Relaxed structures from a DFT study of trifluoroacetylacetone (enol) adsorbed on hydroxylated anatase TiO2(001), with 4.7 terminal OH per nm²

They can include metastable forms and reference structures, such as a clean host or a free molecule. Learned potentials proposed many of the starting structures, and made any amorphous part.

A slab (C5F3H17O80Ti36), relaxed in r2SCAN+rVV10 with the first 63 atoms held:
141
Lattice="11.3252 0 0 0 11.3252 0 0 0 33" pbc="T T F"
H 8.209 0.358 5
H 1.219 0.565 5.51
H 5.074 3.08 5.616
O 7.602 0.597 5.709
H 11.316 2.146 5.725
O 0.296 0.587 5.818
O 3.492 0.589 5.821
H 3.692 1.567 5.768
H 7.426 2.144 5.76
O 11.254 3.138 5.788
O 4.137 3.077 5.883
O 7.269 3.125 5.881
O 0.017 5.879 6.621
O 3.733 5.895 6.627
O 7.56 5.909 6.598
O 11.28 9.149 6.622
O 3.805 9.166 6.598
O 7.571 9.197 6.658
Ti 11.31 4.165 7.205
Ti 3.755 10.856 7.22
Ti 7.536 10.867 7.233
Ti 3.772 4.221 7.28
Ti 7.527 4.213 7.252
Ti 11.322 10.812 7.269
Ti -0.001 7.499 7.414
Ti 3.772 7.538 7.405
Ti 7.549 7.511 7.417
O 9.453 11.131 7.65
O 5.666 11.151 7.643
O 1.909 3.917 7.657
O 9.411 4.004 7.693
O 5.644 4.198 7.778
O 5.663 7.532 7.775
O 9.434 7.519 7.785
O 1.884 7.566 7.78
O 1.871 10.9 7.752
O 3.765 3.738 9.233
O 7.541 3.722 9.218
O 11.323 3.737 9.187
O 7.551 11.246 9.197
O 11.315 11.25 9.237
O 3.781 11.277 9.204
O 3.774 7.502 9.328
O 7.546 7.479 9.333
O 11.324 7.494 9.337
Ti 1.874 3.714 9.639
Ti 9.431 3.734 9.633
Ti 5.655 11.305 9.639
Ti 9.438 11.298 9.65
Ti 5.659 3.75 9.663
Ti 1.887 7.501 9.727
Ti 5.658 7.518 9.728
Ti 9.437 7.51 9.728
Ti 1.89 11.271 9.658
O 1.877 1.839 10.058
O 5.665 1.846 10.059
O 9.434 1.844 10.06
O 1.883 5.615 10.093
O 5.657 5.631 10.125
O 9.435 5.617 10.103
O 1.894 9.389 10.119
O 5.66 9.404 10.093
O 9.427 9.398 10.096
O 5.644 11.283 11.606
O 9.455 11.294 11.639
O 1.918 3.723 11.655
O 5.668 3.722 11.694
O 9.398 3.725 11.67
O 1.86 7.51 11.683
O 5.66 7.523 11.697
O 9.436 7.509 11.691
O 1.857 11.294 11.664
Ti 5.636 9.409 12.032
Ti 9.442 9.413 12.037
Ti 5.657 1.826 12.076
Ti 1.9 1.867 12.092
Ti 9.436 1.866 12.088
Ti 1.892 5.605 12.089
Ti 5.671 5.59 12.116
Ti 9.431 5.596 12.119
Ti 1.834 9.413 12.061
O 3.743 9.418 12.439
O 7.537 9.421 12.426
O 3.774 1.814 12.519
O 7.553 1.794 12.493
O 0.002 1.869 12.511
O 0 5.553 12.508
O 3.794 5.651 12.514
O 11.299 9.385 12.49
O 7.538 5.641 12.566
O 5.676 1.46 13.978
O 1.913 5.879 13.997
O 1.849 9.407 14.021
O 9.42 9.412 13.993
O 5.64 9.456 13.986
O 9.416 1.74 14.074
O 1.906 1.843 14.087
O 5.641 5.755 14.123
O 9.448 5.804 14.065
Ti 3.728 9.43 14.344
Ti 7.513 9.405 14.331
Ti 3.798 1.44 14.514
Ti 7.556 1.397 14.458
Ti 0.037 1.54 14.476
Ti 0.025 5.982 14.48
Ti 3.784 6.075 14.482
Ti 11.263 9.387 14.452
Ti 7.557 6.049 14.551
O 0.065 11.197 14.943
O 0.053 7.673 15.027
O 3.785 7.759 15.091
O 7.543 7.766 15.123
O 3.711 11.076 15.132
O 7.588 11.053 15.124
O 4.107 2.492 15.915
O 7.226 2.535 15.869
O 3.472 4.979 15.943
H 3.903 3.469 15.992
O 0.218 5.013 15.961
O 7.634 5.09 16.031
H 6.287 2.526 16.138
O 11.227 2.494 16.067
H 0.076 4.029 16.09
H 7.58 4.098 16.069
H 2.535 4.959 16.201
O 10.418 9.581 16.605
H 10.573 2.192 16.711
H 10.035 11.059 16.768
H 9.145 7.001 17.033
O 9.49 0.45 17.26
H 10.848 7.159 17.441
C 9.733 8.977 17.479
C 9.853 7.514 17.694
C 8.753 11.098 18.102
F 6.623 0.756 18.178
C 8.822 9.747 18.272
H 9.586 7.249 18.716
C 7.762 0.63 18.872
H 8.2 9.266 19.011
F 8.253 1.85 19.098
F 7.46 0.071 20.052

A slab (C5F3H17O80Ti36), relaxed in r2SCAN+rVV10 with the first 63 atoms held:
141
Lattice="11.3252 0 0 0 11.3252 0 0 0 33" pbc="T T F"
H 8.209 0.358 5
H 1.219 0.565 5.51
H 5.074 3.08 5.616
O 7.602 0.597 5.709
H 11.316 2.146 5.725
O 0.296 0.587 5.818
O 3.492 0.589 5.821
H 3.692 1.567 5.768
H 7.426 2.144 5.76
O 11.254 3.138 5.788
O 4.137 3.077 5.883
O 7.269 3.125 5.881
O 0.017 5.879 6.621
O 3.733 5.895 6.627
O 7.56 5.909 6.598
O 11.28 9.149 6.622
O 3.805 9.166 6.598
O 7.571 9.197 6.658
Ti 11.31 4.165 7.205
Ti 3.755 10.856 7.22
Ti 7.536 10.867 7.233
Ti 3.772 4.221 7.28
Ti 7.527 4.213 7.252
Ti 11.322 10.812 7.269
Ti -0.001 7.499 7.414
Ti 3.772 7.538 7.405
Ti 7.549 7.511 7.417
O 9.453 11.131 7.65
O 5.666 11.151 7.643
O 1.909 3.917 7.657
O 9.411 4.004 7.693
O 5.644 4.198 7.778
O 5.663 7.532 7.775
O 9.434 7.519 7.785
O 1.884 7.566 7.78
O 1.871 10.9 7.752
O 3.765 3.738 9.233
O 7.541 3.722 9.218
O 11.323 3.737 9.187
O 7.551 11.246 9.197
O 11.315 11.25 9.237
O 3.781 11.277 9.204
O 3.774 7.502 9.328
O 7.546 7.479 9.333
O 11.324 7.494 9.337
Ti 1.874 3.714 9.639
Ti 9.431 3.734 9.633
Ti 5.655 11.305 9.639
Ti 9.438 11.298 9.65
Ti 5.659 3.75 9.663
Ti 1.887 7.501 9.727
Ti 5.658 7.518 9.728
Ti 9.437 7.51 9.728
Ti 1.89 11.271 9.658
O 1.877 1.839 10.058
O 5.665 1.846 10.059
O 9.434 1.844 10.06
O 1.883 5.615 10.093
O 5.657 5.631 10.125
O 9.435 5.617 10.103
O 1.894 9.389 10.119
O 5.66 9.404 10.093
O 9.427 9.398 10.096
O 5.644 11.284 11.602
O 9.441 11.296 11.638
O 1.87 3.723 11.672
O 5.662 3.723 11.693
O 9.435 3.725 11.678
O 1.886 7.512 11.673
O 5.66 7.517 11.7
O 9.427 7.509 11.688
O 1.883 11.293 11.656
Ti 1.884 9.413 12.042
Ti 5.656 9.408 12.033
Ti 9.43 9.415 12.031
Ti 5.647 1.829 12.072
Ti 1.882 1.86 12.104
Ti 9.439 1.866 12.095
Ti 1.878 5.612 12.098
Ti 5.667 5.589 12.126
Ti 9.434 5.601 12.126
O 3.77 9.413 12.441
O 7.543 9.414 12.43
O 11.321 9.386 12.431
O 3.76 1.846 12.527
O 7.551 1.82 12.495
O 11.319 1.814 12.549
O 3.776 5.62 12.531
O 11.322 5.602 12.541
O 7.54 5.615 12.574
O 5.662 1.411 13.955
O 1.893 6.018 13.998
O 1.879 9.425 13.997
O 9.431 9.426 13.977
O 5.66 9.465 13.984
O 1.889 1.697 14.092
O 9.412 1.705 14.087
O 5.632 5.776 14.118
O 9.452 5.852 14.07
Ti 11.317 9.401 14.348
Ti 7.54 1.397 14.448
Ti 3.773 9.428 14.361
Ti 7.544 9.404 14.352
Ti 0.008 1.429 14.525
Ti 3.79 1.412 14.507
Ti 0.007 6.082 14.517
Ti 3.77 6.093 14.483
Ti 7.558 6.048 14.557
O 3.804 7.771 15.118
O 7.541 7.762 15.11
O 11.302 7.786 15.148
O 7.587 11.072 15.117
O 11.289 11.082 15.119
O 3.737 11.06 15.165
O 4.13 2.5 15.881
O 7.122 2.525 15.854
O 0.227 5.01 15.909
O 3.422 4.96 15.904
H 6.158 2.538 16.031
O 11.29 2.473 16.021
H 3.878 3.469 15.954
H 0.094 4.02 16.012
H 7.49 4.062 16.015
O 7.61 5.05 16.009
H 2.485 4.956 16.166
H 10.743 2.085 16.753
F 6.031 9.336 17.107
H 9.371 10.905 17.449
O 9.672 1.136 17.647
O 8.736 10.13 17.584
H 9.081 3.624 17.91
C 7.674 10.667 18.131
C 8.626 1.558 18.2
C 6.543 9.672 18.308
C 7.551 0.651 18.481
C 8.523 2.991 18.599
H 7.49 3.327 18.655
H 6.635 1.006 18.926
F 6.973 8.553 18.894
F 5.549 10.179 19.043
H 8.971 3.099 19.593

A slab (C5F3H17O80Ti36), relaxed in r2SCAN+rVV10 with the first 63 atoms held:
141
Lattice="11.3252 0 0 0 11.3252 0 0 0 33" pbc="T T F"
H 8.209 0.358 5
H 1.219 0.565 5.51
H 5.074 3.08 5.616
O 7.602 0.597 5.709
H 11.316 2.146 5.725
O 0.296 0.587 5.818
O 3.492 0.589 5.821
H 3.692 1.567 5.768
H 7.426 2.144 5.76
O 11.254 3.138 5.788
O 4.137 3.077 5.883
O 7.269 3.125 5.881
O 0.017 5.879 6.621
O 3.733 5.895 6.627
O 7.56 5.909 6.598
O 11.28 9.149 6.622
O 3.805 9.166 6.598
O 7.571 9.197 6.658
Ti 11.31 4.165 7.205
Ti 3.755 10.856 7.22
Ti 7.536 10.867 7.233
Ti 3.772 4.221 7.28
Ti 7.527 4.213 7.252
Ti 11.322 10.812 7.269
Ti -0.001 7.499 7.414
Ti 3.772 7.538 7.405
Ti 7.549 7.511 7.417
O 9.453 11.131 7.65
O 5.666 11.151 7.643
O 1.909 3.917 7.657
O 9.411 4.004 7.693
O 5.644 4.198 7.778
O 5.663 7.532 7.775
O 9.434 7.519 7.785
O 1.884 7.566 7.78
O 1.871 10.9 7.752
O 3.765 3.738 9.233
O 7.541 3.722 9.218
O 11.323 3.737 9.187
O 7.551 11.246 9.197
O 11.315 11.25 9.237
O 3.781 11.277 9.204
O 3.774 7.502 9.328
O 7.546 7.479 9.333
O 11.324 7.494 9.337
Ti 1.874 3.714 9.639
Ti 9.431 3.734 9.633
Ti 5.655 11.305 9.639
Ti 9.438 11.298 9.65
Ti 5.659 3.75 9.663
Ti 1.887 7.501 9.727
Ti 5.658 7.518 9.728
Ti 9.437 7.51 9.728
Ti 1.89 11.271 9.658
O 1.877 1.839 10.058
O 5.665 1.846 10.059
O 9.434 1.844 10.06
O 1.883 5.615 10.093
O 5.657 5.631 10.125
O 9.435 5.617 10.103
O 1.894 9.389 10.119
O 5.66 9.404 10.093
O 9.427 9.398 10.096
O 5.643 11.283 11.606
O 9.455 11.294 11.639
O 1.918 3.723 11.655
O 5.667 3.722 11.694
O 9.398 3.724 11.67
O 1.859 7.51 11.682
O 5.659 7.523 11.697
O 9.436 7.509 11.691
O 1.856 11.294 11.664
Ti 5.635 9.409 12.032
Ti 9.442 9.413 12.037
Ti 5.655 1.827 12.076
Ti 1.899 1.867 12.092
Ti 9.435 1.865 12.088
Ti 1.891 5.604 12.088
Ti 5.67 5.59 12.115
Ti 9.431 5.596 12.119
Ti 1.833 9.413 12.061
O 3.742 9.418 12.439
O 7.537 9.419 12.425
O 3.772 1.813 12.519
O 7.552 1.794 12.493
O 0.001 1.868 12.511
O 0 5.553 12.508
O 3.794 5.651 12.513
O 11.299 9.385 12.49
O 7.538 5.641 12.565
O 5.675 1.463 13.979
O 1.913 5.878 13.997
O 1.849 9.407 14.021
O 9.42 9.413 13.994
O 5.639 9.455 13.986
O 9.415 1.74 14.074
O 1.905 1.845 14.088
O 5.641 5.755 14.123
O 9.448 5.803 14.064
Ti 3.728 9.43 14.344
Ti 7.513 9.404 14.331
Ti 3.797 1.44 14.514
Ti 7.555 1.397 14.457
Ti 0.036 1.54 14.476
Ti 0.025 5.981 14.48
Ti 3.784 6.075 14.482
Ti 11.264 9.387 14.452
Ti 7.557 6.048 14.55
O 0.064 11.197 14.943
O 0.052 7.672 15.024
O 3.784 7.759 15.091
O 7.543 7.765 15.123
O 3.711 11.076 15.132
O 7.585 11.053 15.122
O 4.105 2.491 15.916
O 7.227 2.533 15.871
O 3.473 4.98 15.944
H 3.902 3.469 15.993
O 0.218 5.011 15.96
O 7.634 5.088 16.03
H 6.289 2.524 16.141
O 11.221 2.493 16.068
H 0.074 4.028 16.089
H 7.58 4.097 16.069
H 2.535 4.959 16.202
O 10.428 9.577 16.608
H 10.558 2.197 16.706
H 10.034 11.051 16.77
H 9.175 6.983 17.014
O 9.475 0.437 17.254
H 10.868 7.16 17.453
C 9.733 8.966 17.47
C 9.864 7.504 17.688
F 6.574 0.692 18.128
C 8.726 11.078 18.078
C 8.802 9.727 18.247
H 9.582 7.237 18.705
C 7.712 0.599 18.831
F 8.175 1.832 19.044
H 8.17 9.24 18.973
F 7.413 0.048 20.016

A slab (C5F3H17O80Ti36), relaxed in r2SCAN+rVV10 with the first 63 atoms held:
141
Lattice="11.3252 0 0 0 11.3252 0 0 0 33" pbc="T T F"
H 8.209 0.358 5
H 1.219 0.565 5.51
H 5.074 3.08 5.616
O 7.602 0.597 5.709
H 11.316 2.146 5.725
O 0.296 0.587 5.818
O 3.492 0.589 5.821
H 3.692 1.567 5.768
H 7.426 2.144 5.76
O 11.254 3.138 5.788
O 4.137 3.077 5.883
O 7.269 3.125 5.881
O 0.017 5.879 6.621
O 3.733 5.895 6.627
O 7.56 5.909 6.598
O 11.28 9.149 6.622
O 3.805 9.166 6.598
O 7.571 9.197 6.658
Ti 11.31 4.165 7.205
Ti 3.755 10.856 7.22
Ti 7.536 10.867 7.233
Ti 3.772 4.221 7.28
Ti 7.527 4.213 7.252
Ti 11.322 10.812 7.269
Ti -0.001 7.499 7.414
Ti 3.772 7.538 7.405
Ti 7.549 7.511 7.417
O 9.453 11.131 7.65
O 5.666 11.151 7.643
O 1.909 3.917 7.657
O 9.411 4.004 7.693
O 5.644 4.198 7.778
O 5.663 7.532 7.775
O 9.434 7.519 7.785
O 1.884 7.566 7.78
O 1.871 10.9 7.752
O 3.765 3.738 9.233
O 7.541 3.722 9.218
O 11.323 3.737 9.187
O 7.551 11.246 9.197
O 11.315 11.25 9.237
O 3.781 11.277 9.204
O 3.774 7.502 9.328
O 7.546 7.479 9.333
O 11.324 7.494 9.337
Ti 1.874 3.714 9.639
Ti 9.431 3.734 9.633
Ti 5.655 11.305 9.639
Ti 9.438 11.298 9.65
Ti 5.659 3.75 9.663
Ti 1.887 7.501 9.727
Ti 5.658 7.518 9.728
Ti 9.437 7.51 9.728
Ti 1.89 11.271 9.658
O 1.877 1.839 10.058
O 5.665 1.846 10.059
O 9.434 1.844 10.06
O 1.883 5.615 10.093
O 5.657 5.631 10.125
O 9.435 5.617 10.103
O 1.894 9.389 10.119
O 5.66 9.404 10.093
O 9.427 9.398 10.096
O 5.644 11.287 11.607
O 9.441 11.294 11.639
O 1.873 3.723 11.672
O 5.663 3.723 11.694
O 9.428 3.726 11.678
O 1.889 7.51 11.671
O 5.655 7.516 11.698
O 9.425 7.506 11.685
O 1.881 11.293 11.657
Ti 1.886 9.414 12.039
Ti 5.652 9.41 12.029
Ti 9.427 9.414 12.027
Ti 5.65 1.831 12.083
Ti 1.882 1.862 12.107
Ti 9.435 1.867 12.094
Ti 1.879 5.612 12.098
Ti 5.666 5.59 12.127
Ti 9.43 5.603 12.127
O 3.768 9.412 12.438
O 7.541 9.405 12.419
O 11.32 9.375 12.42
O 3.762 1.842 12.537
O 7.551 1.816 12.502
O 11.317 1.82 12.543
O 3.774 5.615 12.534
O 11.32 5.598 12.545
O 7.539 5.618 12.579
O 5.67 1.445 13.982
O 1.89 6.032 13.996
O 1.877 9.413 13.994
O 9.431 9.402 13.97
O 5.658 9.468 13.979
O 1.879 1.704 14.092
O 9.414 1.707 14.082
O 5.63 5.793 14.117
O 9.45 5.872 14.07
Ti 7.54 9.395 14.34
Ti 11.315 9.386 14.332
Ti 3.772 9.428 14.36
Ti 0.003 1.431 14.521
Ti 3.787 1.416 14.519
Ti 7.548 1.39 14.465
Ti 0.006 6.077 14.516
Ti 3.768 6.098 14.486
Ti 7.554 6.055 14.564
O 3.801 7.776 15.124
O 7.534 7.773 15.137
O 7.61 11.053 15.113
O 11.286 11.075 15.086
O 11.303 7.784 15.165
O 3.723 11.057 15.163
O 4.06 2.482 15.911
O 7.219 2.497 15.907
O 0.226 4.98 15.886
O 3.418 4.965 15.902
H 3.858 3.461 15.976
H 0.065 4.001 16.028
O 7.614 5.049 15.999
O 11.265 2.429 16.054
H 7.553 4.058 16.051
H 6.286 2.473 16.189
H 2.478 4.949 16.158
H 10.722 2.037 16.779
F 5.78 9.472 17.088
H 0.755 0.122 17.672
O 9.671 0.971 17.717
H 0.287 9.72 17.707
H 8.039 0.932 17.803
C 9.984 11.102 17.936
O 7.22 0.371 17.97
C 8.965 10.098 18.077
C 7.656 10.47 18.083
C 0.089 10.711 18.116
H 9.23 9.058 18.199
C 6.522 9.47 18.213
F 6.968 8.23 18.41
F 5.713 9.796 19.229
H 0.291 10.66 19.191
